Relaxed surfaces of Sc5Zr11B30HgBi (P3m1)

Miller indices refer to the conventional cell with roughly a = 3.2 Å, c = 61.1 Å. A slab's termination, or an adsorbate's site, needn't be the most stable one. Unless it was free, the lattice is the bulk crystal's, which may come from another functional.

A (01-14) slab (120 B, 4 Bi, 4 Hg, 20 Sc and 44 Zr atoms), relaxed in r2SCAN with the first 100 atoms held:
192
Lattice="3.1722 0 0 0 62.0204 0 0 0 29.0044" pbc="T T F"
B 1.586 43.441 11.735
Sc 0 48.83 11.696
B 0 6.626 11.85
Sc 1.586 1.241 11.889
B 0 57.873 11.929
B 1.586 21.056 12.043
B 1.586 10.286 12.121
Zr 0 15.663 12.084
B 0 36.279 12.094
B 0 24.739 12.311
Zr 0 45.345 12.323
B 1.586 50.721 12.286
B 1.586 39.949 12.364
B 0 3.128 12.48
Zr 1.586 59.774 12.517
B 0 54.38 12.557
Sc 0 12.175 12.712
B 1.586 17.565 12.672
B 1.586 6.789 12.751
Bi 0 32.102 12.846
B 0 21.219 12.944
Sc 1.586 26.524 12.92
B 1.586 47.266 12.908
B 1.586 36.427 12.998
Zr 0 41.861 12.95
Zr 1.586 56.289 13.144
B 0 61.695 13.101
B 0 50.883 13.187
Zr 0 8.686 13.34
B 1.586 14.065 13.302
B 1.586 3.291 13.381
Hg 0 29.064 13.393
Zr 1.586 23.133 13.53
B 1.586 43.766 13.538
B 0 17.728 13.573
Zr 0 38.36 13.58
B 0 58.197 13.731
B 0 47.428 13.809
Zr 1.586 52.803 13.772
B 1.586 10.61 13.924
Zr 0 5.215 13.965
B 1.586 61.857 14.003
B 0 25.055 14.115
B 0 14.227 14.203
Zr 1.586 19.631 14.161
Sc 0 34.965 14.192
B 1.586 40.275 14.166
B 0 43.927 14.439
Sc 1.586 49.316 14.399
B 0 54.705 14.36
Sc 0 1.728 14.593
B 1.586 7.113 14.554
B 1.586 58.359 14.632
B 0 21.543 14.747
B 0 10.772 14.825
Zr 1.586 16.15 14.788
B 1.586 36.766 14.798
B 1.586 25.226 15.014
Zr 1.586 45.831 15.027
B 0 51.207 14.989
B 0 40.435 15.068
B 1.586 3.615 15.183
Zr 0 60.261 15.22
B 1.586 54.867 15.261
Sc 1.586 12.662 15.415
B 0 18.052 15.376
B 0 7.275 15.455
Bi 1.586 32.589 15.55
B 1.586 21.706 15.648
Sc 0 27.011 15.624
B 0 47.753 15.611
B 0 36.914 15.702
Zr 1.586 42.348 15.654
B 1.586 0.161 15.805
Zr 0 56.776 15.848
B 1.586 51.37 15.891
Zr 1.586 9.173 16.044
B 0 14.551 16.006
B 0 3.777 16.085
Hg 1.586 29.551 16.097
Zr 0 23.62 16.234
B 0 44.253 16.241
B 1.586 18.214 16.277
Zr 1.586 38.847 16.284
B 1.586 58.684 16.435
B 1.586 47.915 16.513
Zr 0 53.29 16.475
B 0 11.097 16.628
B 0 0.323 16.706
Zr 1.586 5.701 16.669
B 1.586 25.542 16.819
B 1.586 14.714 16.907
Zr 0 20.117 16.865
Sc 1.586 35.452 16.895
B 0 40.762 16.87
B 1.586 44.414 17.143
Sc 0 49.803 17.103
B 1.586 55.191 17.064
Sc 1.586 2.214 17.296
B 0 7.6 17.257
Zr 1.586 55.318 7.821
B 1.586 46.478 7.863
B 0 60.862 8.072
B 0 46.569 8.342
B 1.586 42.885 8.446
B 0 57.033 8.428
Zr 1.586 51.88 8.463
B 1.586 60.924 8.535
Zr 0 4.288 8.659
Zr 1.586 18.705 8.833
B 1.586 9.778 8.894
B 0 42.972 8.957
Sc 1.586 48.502 9.035
B 0 53.737 8.988
B 1.586 39.356 9.08
Sc 0 0.872 9.239
B 1.586 57.304 9.181
B 1.586 5.966 9.257
B 0 9.842 9.36
B 0 20.436 9.442
Zr 1.586 15.224 9.466
B 0 39.452 9.593
Zr 1.586 44.91 9.622
B 0 50.32 9.631
B 1.586 2.704 9.836
B 1.586 35.786 9.766
Zr 0 59.207 9.781
B 1.586 53.902 9.861
B 0 6.244 10.024
B 0 17.087 9.983
Sc 1.586 11.807 10.061
B 1.586 20.721 10.183
B 0 46.851 10.205
B 0 35.871 10.255
Zr 1.586 41.387 10.256
B 1.586 61.224 10.399
B 1.586 50.458 10.502
Zr 0 55.76 10.499
Zr 1.586 8.139 10.613
B 0 13.642 10.632
B 0 2.856 10.697
Zr 0 22.657 10.837
B 0 43.292 10.835
B 1.586 17.256 10.86
Zr 1.586 37.85 10.879
B 1.586 57.682 11.037
B 1.586 46.986 11.099
Zr 0 52.346 11.091
B 0 10.141 11.225
Zr 1.586 4.721 11.331
B 0 61.378 11.289
B 1.586 13.787 11.505
Zr 0 19.121 11.502
B 1.586 24.416 11.522
B 0 39.79 11.463
Sc 1.586 34.387 11.555
B 1.586 54.209 11.685
B 0 58.977 17.237
B 1.586 11.204 17.494
Zr 0 16.606 17.494
B 1.586 22.072 17.506
B 0 37.284 17.519
Zr 0 46.307 17.642
B 0 55.282 17.629
B 0 25.72 17.72
B 1.586 40.932 17.749
B 1.586 51.682 17.774
Zr 1.586 60.675 17.837
B 0 4.113 17.978
B 1.586 7.88 18.063
Sc 0 13.034 18.086
B 1.586 18.556 18.162
B 0 22.351 18.275
Sc 1.586 27.557 18.287
Zr 0 42.827 18.284
B 0 51.799 18.269
B 1.586 37.436 18.389
B 1.586 4.206 18.465
Bi 0 33.159 18.621
Zr 0 9.574 18.661
B 0 18.628 18.674
B 1.586 14.962 18.78
Zr 1.586 24.09 18.941
Zr 0 39.362 18.902
Hg 0 30.043 18.964
B 0 15.054 19.259
B 0 26.072 19.503
Sc 0 36.097 19.72
B 1.586 26.344 20.258
Sc 0 27.736 21.203
Bi 1.586 34.146 21.598
Hg 1.586 30.333 21.857

A (01-12) slab (120 B, 4 Bi, 4 Hg, 20 Sc and 44 Zr atoms), relaxed in r2SCAN with the first 112 atoms held:
192
Lattice="3.1722 0 0 0 61.2859 0 0 0 29.7803" pbc="T T F"
B 1.586 25.273 11.701
Zr 1.586 45.642 11.706
B 1.586 3.905 11.785
B 0 54.539 11.825
Sc 0 12.814 11.903
B 1.586 21.719 12.021
Zr 1.586 42.116 12.024
B 1.586 0.409 12.1
B 0 51 12.143
Zr 0 9.283 12.221
B 1.586 18.186 12.339
Zr 1.586 38.573 12.343
B 1.586 58.156 12.419
Zr 0 5.77 12.537
B 0 47.504 12.458
B 0 25.364 12.612
B 1.586 14.644 12.658
Sc 1.586 35.138 12.652
B 1.586 54.622 12.737
B 0 43.962 12.777
Sc 0 2.241 12.855
B 0 21.802 12.933
B 1.586 11.148 12.972
B 0 40.429 13.095
B 1.586 51.082 13.055
Zr 0 59.998 13.172
B 1.586 7.609 13.291
B 0 18.269 13.251
Sc 1.586 27.088 13.376
B 0 36.878 13.415
B 1.586 47.586 13.37
Zr 0 56.471 13.49
B 1.586 4.069 13.61
B 0 14.726 13.57
Zr 1.586 23.657 13.685
B 1.586 44.043 13.689
Bi 0 32.651 13.795
Zr 0 52.943 13.807
B 1.586 0.574 13.924
B 0 11.23 13.884
Zr 1.586 20.112 14.004
B 1.586 40.509 14.007
Hg 0 29.577 14.072
Sc 0 49.415 14.125
B 0 7.691 14.203
B 1.586 58.32 14.243
Zr 1.586 16.59 14.321
B 1.586 36.946 14.328
B 0 25.519 14.437
Zr 0 45.888 14.442
B 0 4.151 14.522
Sc 1.586 13.06 14.639
B 1.586 54.786 14.561
B 0 0.656 14.836
B 0 21.965 14.757
Zr 0 42.363 14.76
B 1.586 51.246 14.88
Zr 1.586 9.529 14.957
B 0 18.432 15.075
Zr 0 38.82 15.079
B 1.586 47.751 15.194
B 0 58.402 15.155
Zr 1.586 6.016 15.273
B 1.586 25.611 15.348
B 0 14.89 15.394
Sc 0 35.384 15.388
B 1.586 44.209 15.513
B 0 54.868 15.473
Sc 1.586 2.487 15.591
B 0 11.394 15.708
B 1.586 22.048 15.669
B 1.586 40.676 15.831
B 0 51.329 15.792
Zr 1.586 60.244 15.908
B 0 7.855 16.027
B 1.586 18.515 15.987
Sc 0 27.334 16.113
B 0 47.832 16.106
B 1.586 37.124 16.151
Zr 1.586 56.718 16.226
B 0 4.315 16.346
B 1.586 14.972 16.306
Zr 0 23.903 16.421
B 0 44.29 16.425
Bi 1.586 32.897 16.531
Zr 1.586 53.189 16.544
B 1.586 11.476 16.621
B 0 0.82 16.66
Zr 0 20.358 16.74
B 0 40.756 16.743
Hg 1.586 29.823 16.808
B 1.586 7.937 16.939
Sc 1.586 49.661 16.861
B 0 58.566 16.979
Zr 0 16.836 17.058
B 0 37.192 17.064
B 1.586 25.766 17.173
Zr 1.586 46.134 17.179
B 1.586 4.397 17.258
B 0 55.032 17.297
Sc 0 13.306 17.375
B 1.586 22.212 17.493
Zr 1.586 42.609 17.496
B 1.586 0.902 17.572
B 0 51.493 17.616
Zr 0 9.775 17.693
B 1.586 18.679 17.811
Zr 1.586 39.066 17.815
B 0 47.997 17.93
B 1.586 58.648 17.891
Zr 0 6.262 18.009
B 0 25.857 18.084
B 1.586 10.785 7.881
B 1.586 7.095 8.157
B 0 10.833 8.361
Zr 1.586 19.684 8.618
B 0 7.12 8.657
B 1.586 0.17 8.819
Zr 1.586 16.152 8.947
B 1.586 57.811 9.109
Sc 1.586 12.711 9.223
B 0 0.226 9.307
B 0 21.348 9.381
Zr 1.586 9.037 9.475
B 0 17.964 9.618
B 0 57.831 9.62
Zr 1.586 5.468 9.853
B 0 14.481 9.97
B 1.586 21.567 10.145
B 1.586 47.349 10.087
Sc 1.586 2.08 10.176
B 0 10.956 10.239
B 1.586 43.747 10.345
Zr 1.586 59.74 10.429
B 0 7.328 10.546
B 1.586 18.055 10.505
B 0 47.4 10.576
B 1.586 40.208 10.672
Zr 1.586 56.175 10.798
B 0 3.828 10.933
B 1.586 14.544 10.852
B 0 43.793 10.868
Zr 0 23.459 10.954
B 1.586 36.67 11.005
B 1.586 11.013 11.14
B 0 0.359 11.196
B 0 40.264 11.198
Zr 1.586 52.696 11.174
Zr 0 19.851 11.313
B 1.586 7.42 11.447
Sc 1.586 49.257 11.438
B 0 36.692 11.518
B 0 58.039 11.508
Zr 0 16.381 11.6
B 1.586 15.118 18.209
Sc 1.586 35.635 18.194
B 1.586 55.146 18.208
Sc 0 2.667 18.287
B 0 22.433 18.315
B 0 44.453 18.256
B 0 18.718 18.384
B 1.586 51.536 18.52
Zr 0 60.494 18.541
B 0 40.934 18.568
B 0 15.19 18.711
Sc 1.586 27.628 18.829
B 1.586 48.02 18.808
B 0 37.415 18.918
Zr 0 57.011 18.918
B 1.586 4.549 19.144
Zr 1.586 24.097 19.141
B 1.586 44.524 19.152
Zr 0 53.442 19.29
B 1.586 41.02 19.457
Sc 0 49.805 19.549
B 0 4.576 19.629
Hg 0 30.048 19.722
Bi 0 33.202 19.678
B 1.586 37.499 19.801
Zr 0 46.358 19.827
B 0 26.022 19.888
B 1.586 55.354 20.096
Zr 0 42.855 20.162
B 1.586 51.666 20.407
Zr 0 39.369 20.473
B 0 55.375 20.606
B 1.586 26.212 20.665
B 0 51.72 20.893
Sc 0 36.064 21.023
Sc 0 27.477 21.76
Hg 1.586 29.962 22.628
Bi 1.586 33.98 22.727

A (01-15) slab (120 B, 4 Bi, 4 Hg, 20 Sc and 44 Zr atoms), relaxed in r2SCAN with the first 112 atoms held:
192
Lattice="3.1722 0 0 -1.5861 62.5656 0 0 0 29.6727" pbc="T T F"
B 0 39.603 11.74
B 0 6.086 11.773
Zr 0 22.449 11.845
B 1.586 43.263 11.855
Zr 1.586 59.615 11.929
B 0 13.379 12.009
Sc 1.586 34.298 11.995
B 1.586 17.051 12.122
B 1.586 50.56 12.09
B 0 54.228 12.203
Zr 1.586 8.007 12.279
B 1.586 24.394 12.346
Zr 0 45.191 12.359
B 0 61.559 12.431
B 0 36.124 12.523
B 0 2.619 12.553
Zr 0 18.977 12.627
B 1.586 39.801 12.634
Zr 1.586 56.161 12.707
B 0 9.955 12.78
B 1.586 13.58 12.903
B 1.586 47.136 12.86
B 0 50.761 12.983
Zr 1.586 4.566 13.054
B 1.586 20.913 13.13
Zr 0 41.737 13.137
B 0 24.604 13.238
B 0 58.092 13.211
B 1.586 61.76 13.324
Zr 0 15.526 13.403
B 1.586 36.311 13.419
Bi 0 31.983 13.454
Zr 1.586 52.705 13.485
B 0 6.488 13.56
B 1.586 43.666 13.641
B 1.586 10.156 13.673
Sc 1.586 1.109 13.832
Sc 1.586 26.413 13.769
B 0 47.336 13.754
B 1.586 17.452 13.909
Zr 0 38.267 13.918
B 0 21.115 14.023
B 0 54.63 13.99
Hg 0 28.972 14.132
B 1.586 58.293 14.104
Sc 0 12.069 14.181
B 0 3.021 14.34
Sc 1.586 49.248 14.262
B 1.586 40.206 14.42
B 1.586 6.689 14.453
Zr 1.586 23.052 14.526
B 0 43.866 14.535
Zr 0 60.218 14.61
B 1.586 13.982 14.689
Sc 0 34.902 14.675
B 0 17.654 14.802
B 0 51.163 14.77
B 1.586 54.831 14.883
Zr 0 8.61 14.96
B 0 24.997 15.026
Zr 1.586 45.794 15.04
B 1.586 62.162 15.111
B 1.586 3.222 15.234
B 1.586 36.727 15.203
Zr 1.586 19.58 15.307
B 0 40.405 15.314
Zr 0 56.764 15.387
B 1.586 10.558 15.46
B 0 47.739 15.541
B 0 14.183 15.583
Zr 0 5.169 15.734
B 1.586 51.364 15.663
B 0 21.516 15.81
Zr 1.586 42.341 15.817
B 1.586 25.207 15.918
B 1.586 58.695 15.891
B 0 62.364 16.004
Zr 1.586 16.13 16.083
Bi 1.586 32.586 16.135
B 0 36.914 16.099
B 1.586 7.091 16.24
Zr 0 53.308 16.165
B 0 44.269 16.321
B 0 10.759 16.353
Sc 0 27.017 16.449
B 1.586 47.94 16.434
Sc 0 1.713 16.512
B 0 18.055 16.589
Zr 1.586 38.87 16.598
B 1.586 21.718 16.703
B 1.586 55.233 16.67
Hg 1.586 29.575 16.812
B 0 58.896 16.784
Sc 1.586 12.672 16.861
Sc 0 49.852 16.942
B 1.586 3.624 17.02
B 0 7.292 17.133
B 0 40.809 17.1
Zr 0 23.655 17.206
B 1.586 44.469 17.215
Zr 1.586 60.821 17.29
B 0 14.585 17.37
Sc 1.586 35.505 17.355
B 1.586 18.257 17.482
B 1.586 51.766 17.45
Zr 1.586 9.214 17.64
B 0 55.434 17.563
B 1.586 25.6 17.707
Zr 0 46.397 17.72
B 1.586 0.2 17.791
B 0 3.825 17.914
B 0 37.33 17.883
B 1.586 46.137 7.856
Zr 1.586 51.598 8.216
B 0 46.253 8.328
B 1.586 42.574 8.594
B 0 53.302 8.749
Sc 1.586 48.216 8.937
B 0 42.682 9.1
B 1.586 39.077 9.375
B 0 50.054 9.463
B 1.586 53.629 9.486
Zr 1.586 44.652 9.683
B 0 39.2 9.884
Zr 1.586 18.413 10.01
Zr 0 55.573 10.027
B 1.586 61.115 10.106
B 1.586 35.602 10.162
B 0 46.619 10.183
B 1.586 50.241 10.316
Zr 0 4.054 10.457
B 1.586 9.498 10.452
B 0 20.181 10.526
Zr 1.586 41.152 10.467
B 1.586 57.347 10.613
B 0 61.204 10.573
B 0 35.692 10.667
Zr 1.586 14.954 10.811
B 0 9.586 10.924
Zr 0 52.122 10.868
B 1.586 5.77 10.982
B 0 43.079 10.961
B 1.586 46.787 11.069
Sc 0 0.618 11.184
B 0 16.847 11.243
Zr 1.586 37.663 11.241
B 1.586 20.505 11.257
B 1.586 54.052 11.301
B 0 57.656 11.367
Sc 1.586 11.564 11.538
Sc 0 48.676 11.581
B 1.586 2.473 11.692
Zr 0 20.275 18.014
B 1.586 41.015 17.973
B 0 51.893 17.984
B 0 11.106 18.135
Zr 1.586 57.314 18.062
B 1.586 14.733 18.262
Zr 1.586 5.836 18.438
Zr 0 42.935 18.426
B 0 0.358 18.647
B 1.586 22.192 18.561
B 0 25.827 18.599
B 0 59.287 18.633
Zr 0 16.694 18.767
B 1.586 37.54 18.753
B 0 7.743 18.972
B 1.586 11.295 18.993
Sc 1.586 27.689 19.077
Sc 1.586 2.206 19.158
Bi 0 33.287 19.17
Zr 0 39.483 19.185
B 1.586 18.69 19.342
B 0 22.509 19.314
B 1.586 59.62 19.378
Sc 0 13.141 19.505
Hg 0 30.199 19.644
B 1.586 8.048 19.739
B 0 4.199 19.768
B 0 18.78 19.843
Zr 1.586 24.274 19.897
Zr 0 61.348 19.897
B 1.586 15.098 20.118
Sc 0 36.26 20.143
B 1.586 4.289 20.233
Zr 0 9.765 20.254
B 0 26.272 20.368
B 0 15.208 20.591
B 1.586 26.585 21.107
Sc 0 28.032 21.974
Bi 1.586 34.383 22.109
Hg 1.586 30.68 22.507

A (10-17) slab (120 B, 4 Bi, 4 Hg, 20 Sc and 44 Zr atoms), relaxed in r2SCAN with the first 124 atoms held:
192
Lattice="3.1722 0 0 1.5861 63.9968 0 0 0 30.4431" pbc="T T F"
Zr 3.172 44.652 11.744
B 1.586 23.377 11.762
Sc 3.172 63.194 11.825
Zr 1.586 17.727 11.902
B 1.586 12.097 12.048
B 3.172 57.579 11.976
B 1.586 42.69 12.086
B 3.172 15.765 12.244
B 1.586 61.244 12.17
Zr 1.586 55.612 12.316
Sc 3.172 10.148 12.394
B 3.172 4.535 12.546
B 3.172 23.111 12.638
B 3.172 35.08 12.568
B 1.586 8.199 12.741
B 3.172 53.644 12.656
Sc 3.172 48.029 12.808
Zr 1.586 2.577 12.89
Zr 1.586 21.122 12.971
Hg 1.586 27.262 12.986
B 3.172 42.413 12.959
B 3.172 60.969 13.044
B 1.586 15.49 13.117
B 3.172 0.595 13.225
B 1.586 46.082 13.154
B 3.172 19.148 13.31
Zr 1.586 40.45 13.3
B 1.586 34.791 13.438
Zr 1.586 58.989 13.38
Zr 3.172 13.528 13.459
B 1.586 53.369 13.53
B 3.172 7.924 13.614
B 3.172 38.481 13.64
B 3.172 57.029 13.723
B 1.586 11.547 13.795
Sc 3.172 32.942 13.815
Zr 1.586 5.941 13.949
Bi 1.586 30.206 13.913
Zr 3.172 51.408 13.872
Sc 1.586 24.408 14.007
B 3.172 45.806 14.027
B 1.586 0.319 14.098
B 1.586 18.874 14.183
B 1.586 49.429 14.209
B 3.172 3.984 14.293
B 3.172 22.551 14.382
Zr 1.586 43.826 14.364
Sc 1.586 62.369 14.445
Zr 3.172 16.902 14.522
B 1.586 38.204 14.513
B 1.586 56.754 14.596
B 3.172 11.272 14.669
B 3.172 41.864 14.706
B 3.172 60.418 14.791
B 1.586 14.939 14.864
Zr 3.172 36.232 14.852
Zr 3.172 54.787 14.937
Sc 1.586 9.323 15.015
B 3.172 49.154 15.082
B 1.586 3.709 15.166
B 1.586 34.255 15.189
B 1.586 22.285 15.258
B 1.586 52.819 15.277
B 3.172 7.374 15.361
Sc 1.586 47.204 15.428
Zr 3.172 1.752 15.51
Zr 3.172 20.296 15.592
Hg 3.172 26.437 15.606
B 1.586 41.588 15.579
B 3.172 14.664 15.738
B 1.586 60.143 15.664
B 3.172 45.256 15.774
B 3.172 63.766 15.845
B 1.586 18.322 15.93
Zr 3.172 39.625 15.92
Zr 3.172 58.164 16.001
Zr 1.586 12.703 16.08
B 3.172 33.966 16.058
B 1.586 7.098 16.234
B 3.172 52.544 16.15
B 1.586 37.656 16.26
B 1.586 56.203 16.343
B 3.172 10.721 16.415
Sc 1.586 32.116 16.435
Bi 3.172 29.381 16.534
Zr 1.586 50.582 16.492
Zr 3.172 5.116 16.57
Sc 3.172 23.582 16.627
B 1.586 44.981 16.648
B 1.586 63.491 16.719
B 3.172 18.048 16.804
B 3.172 48.604 16.829
B 1.586 3.159 16.913
B 1.586 21.726 17.002
Zr 3.172 43.001 16.984
Zr 1.586 16.076 17.142
B 3.172 37.378 17.133
Sc 3.172 61.543 17.065
B 3.172 55.928 17.216
B 1.586 10.446 17.289
B 1.586 41.039 17.326
B 1.586 59.593 17.411
B 3.172 14.114 17.484
Zr 1.586 35.406 17.472
Sc 3.172 8.497 17.635
Zr 1.586 53.961 17.557
B 1.586 48.329 17.703
B 3.172 2.884 17.787
B 3.172 33.429 17.809
B 3.172 21.459 17.878
B 3.172 51.993 17.897
Sc 3.172 46.378 18.048
Zr 1.586 0.926 18.13
Zr 1.586 19.471 18.212
Hg 1.586 25.611 18.226
B 3.172 40.762 18.199
B 3.172 59.318 18.284
B 1.586 13.839 18.358
B 1.586 44.431 18.395
Zr 1.586 38.799 18.541
B 1.586 62.94 18.466
Zr 1.586 57.338 18.621
Zr 3.172 11.877 18.7
B 1.586 33.14 18.678
B 1.586 9.71 7.879
B 3.172 9.565 8.316
B 3.172 20.605 8.357
Zr 1.586 7.471 8.728
B 1.586 20.431 8.822
B 3.172 5.688 9.19
Zr 3.172 18.391 9.269
Sc 1.586 63.936 9.256
B 3.172 24.13 9.511
B 1.586 16.616 9.743
B 3.172 62.178 9.715
Sc 1.586 11.02 9.842
B 1.586 5.332 9.89
B 1.586 23.977 9.983
B 3.172 9.006 10.122
Zr 3.172 3.405 10.296
Zr 3.172 21.92 10.327
B 1.586 61.797 10.402
B 3.172 16.273 10.455
B 1.586 1.402 10.638
B 1.586 19.909 10.642
B 3.172 46.81 10.844
Zr 3.172 59.783 10.755
Zr 1.586 14.364 10.874
B 1.586 8.728 10.981
B 3.172 12.374 11.225
B 1.586 57.988 11.223
B 1.586 46.656 11.308
Zr 3.172 6.767 11.373
B 3.172 1.142 11.473
B 3.172 19.661 11.52
Sc 3.172 25.299 11.452
B 1.586 4.796 11.671
B 1.586 51.739 18.781
B 3.172 36.862 18.909
B 3.172 55.367 19.04
B 3.172 62.765 18.994
B 1.586 9.875 19.133
Sc 3.172 31.262 19.111
Zr 3.172 49.754 19.07
B 3.172 44.145 19.22
Sc 1.586 22.746 19.252
Bi 1.586 28.457 19.521
B 1.586 47.797 19.464
B 3.172 9.72 19.598
Zr 1.586 42.144 19.58
B 1.586 54.977 19.742
B 1.586 36.575 19.774
Zr 3.172 34.588 20.047
B 3.172 40.205 20.016
Zr 3.172 53.156 20.179
B 3.172 47.515 20.319
B 1.586 32.657 20.471
Sc 1.586 45.501 20.603
B 1.586 51.19 20.555
B 1.586 39.82 20.722
Hg 3.172 24.772 21.06
Zr 3.172 37.991 21.172
B 3.172 32.353 21.294
B 3.172 50.82 21.254
B 1.586 36.014 21.562
Zr 1.586 49.053 21.72
Sc 1.586 30.572 21.882
B 3.172 46.956 22.129
B 3.172 35.62 22.255
Bi 3.172 27.928 22.594
B 1.586 46.813 22.565
Zr 1.586 33.868 22.653

A (01-14) slab (120 B, 4 Bi, 4 Hg, 20 Sc and 44 Zr atoms), relaxed in r2SCAN with the first 114 atoms held:
192
Lattice="3.1722 0 0 0 62.0204 0 0 0 29.8146" pbc="T T F"
B 1.586 43.441 11.735
Sc 0 48.83 11.696
B 0 6.626 11.85
Sc 1.586 1.241 11.889
B 0 57.873 11.929
B 1.586 21.056 12.043
B 1.586 10.286 12.121
Zr 0 15.663 12.084
B 0 36.279 12.094
B 0 24.739 12.311
Zr 0 45.345 12.323
B 1.586 50.721 12.286
B 1.586 39.949 12.364
B 0 3.128 12.48
Zr 1.586 59.774 12.517
B 0 54.38 12.557
Sc 0 12.175 12.712
B 1.586 17.565 12.672
B 1.586 6.789 12.751
Bi 0 32.102 12.846
B 0 21.219 12.944
Sc 1.586 26.524 12.92
B 1.586 47.266 12.908
B 1.586 36.427 12.998
Zr 0 41.861 12.95
Zr 1.586 56.289 13.144
B 0 61.695 13.101
B 0 50.883 13.187
Zr 0 8.686 13.34
B 1.586 14.065 13.302
B 1.586 3.291 13.381
Hg 0 29.064 13.393
Zr 1.586 23.133 13.53
B 1.586 43.766 13.538
B 0 17.728 13.573
Zr 0 38.36 13.58
B 0 58.197 13.731
B 0 47.428 13.809
Zr 1.586 52.803 13.772
B 1.586 10.61 13.924
Zr 0 5.215 13.965
B 1.586 61.857 14.003
B 0 25.055 14.115
B 0 14.227 14.203
Zr 1.586 19.631 14.161
Sc 0 34.965 14.192
B 1.586 40.275 14.166
B 0 43.927 14.439
Sc 1.586 49.316 14.399
B 0 54.705 14.36
Sc 0 1.728 14.593
B 1.586 7.113 14.554
B 1.586 58.359 14.632
B 0 21.543 14.747
B 0 10.772 14.825
Zr 1.586 16.15 14.788
B 1.586 36.766 14.798
B 1.586 25.226 15.014
Zr 1.586 45.831 15.027
B 0 51.207 14.989
B 0 40.435 15.068
B 1.586 3.615 15.183
Zr 0 60.261 15.22
B 1.586 54.867 15.261
Sc 1.586 12.662 15.415
B 0 18.052 15.376
B 0 7.275 15.455
Bi 1.586 32.589 15.55
B 1.586 21.706 15.648
Sc 0 27.011 15.624
B 0 47.753 15.611
B 0 36.914 15.702
Zr 1.586 42.348 15.654
B 1.586 0.161 15.805
Zr 0 56.776 15.848
B 1.586 51.37 15.891
Zr 1.586 9.173 16.044
B 0 14.551 16.006
B 0 3.777 16.085
Hg 1.586 29.551 16.097
Zr 0 23.62 16.234
B 0 44.253 16.241
B 1.586 18.214 16.277
Zr 1.586 38.847 16.284
B 1.586 58.684 16.435
B 1.586 47.915 16.513
Zr 0 53.29 16.475
B 0 11.097 16.628
B 0 0.323 16.706
Zr 1.586 5.701 16.669
B 1.586 25.542 16.819
B 1.586 14.714 16.907
Zr 0 20.117 16.865
Sc 1.586 35.452 16.895
B 0 40.762 16.87
B 1.586 44.414 17.143
Sc 0 49.803 17.103
B 1.586 55.191 17.064
Sc 1.586 2.214 17.296
B 0 7.6 17.257
B 0 58.846 17.336
B 1.586 11.259 17.529
Zr 0 16.636 17.491
B 1.586 22.03 17.451
B 0 37.253 17.502
B 0 25.713 17.718
Zr 0 46.318 17.731
B 1.586 51.694 17.693
B 1.586 40.922 17.772
B 0 4.102 17.887
Zr 1.586 60.747 17.924
B 0 55.354 17.965
Sc 0 13.149 18.119
B 1.586 18.539 18.079
B 1.586 46.481 7.862
B 0 46.575 8.339
B 1.586 42.886 8.447
Zr 1.586 51.931 8.466
B 0 42.973 8.957
Sc 1.586 48.512 9.033
B 1.586 39.357 9.081
B 0 53.615 9.071
B 0 39.453 9.594
Zr 1.586 44.914 9.622
B 0 50.326 9.642
B 1.586 35.785 9.766
B 1.586 53.911 9.82
B 0 46.856 10.205
B 0 35.87 10.255
Zr 1.586 41.387 10.257
B 1.586 50.474 10.502
Zr 0 55.842 10.456
B 1.586 61.27 10.722
B 0 43.293 10.835
Zr 1.586 37.85 10.879
B 1.586 46.986 11.1
Zr 0 52.334 11.133
B 1.586 57.588 11.129
B 0 61.364 11.209
Zr 1.586 4.829 11.34
Zr 0 19.249 11.526
B 0 39.79 11.463
B 0 10.183 11.583
Sc 1.586 34.387 11.553
B 1.586 54.248 11.649
B 1.586 24.632 11.77
B 1.586 7.777 18.148
B 0 51.798 18.232
B 0 22.224 18.341
Zr 0 42.828 18.288
Sc 1.586 27.527 18.371
B 1.586 37.422 18.381
B 0 0.588 18.506
Zr 1.586 57.206 18.545
Bi 0 33.153 18.602
Zr 0 9.667 18.676
B 1.586 14.999 18.714
B 1.586 4.244 18.784
Zr 1.586 24.145 18.882
Hg 0 30.04 18.879
Zr 0 39.343 18.897
B 0 18.728 18.981
B 0 59.149 19.196
B 1.586 11.527 19.311
B 1.586 0.75 19.371
Zr 0 6.251 19.392
B 0 26.012 19.548
B 0 15.138 19.608
Zr 1.586 20.699 19.589
Sc 0 36.077 19.707
Sc 0 2.574 19.955
B 1.586 8.144 19.979
B 1.586 59.448 19.956
B 0 11.673 20.172
Zr 1.586 17.085 20.191
B 0 22.593 20.179
B 1.586 26.2 20.41
Zr 0 61.145 20.556
B 1.586 4.546 20.651
B 0 8.419 20.748
Sc 1.586 13.494 20.778
B 0 19.061 20.854
B 1.586 22.867 20.939
B 0 4.615 21.115
Sc 0 27.964 21.08
Zr 1.586 10.095 21.35
B 1.586 19.125 21.355
B 0 15.427 21.474
Zr 0 24.549 21.562
Bi 1.586 34.108 21.597
Hg 1.586 30.597 21.758
B 1.586 15.519 21.951
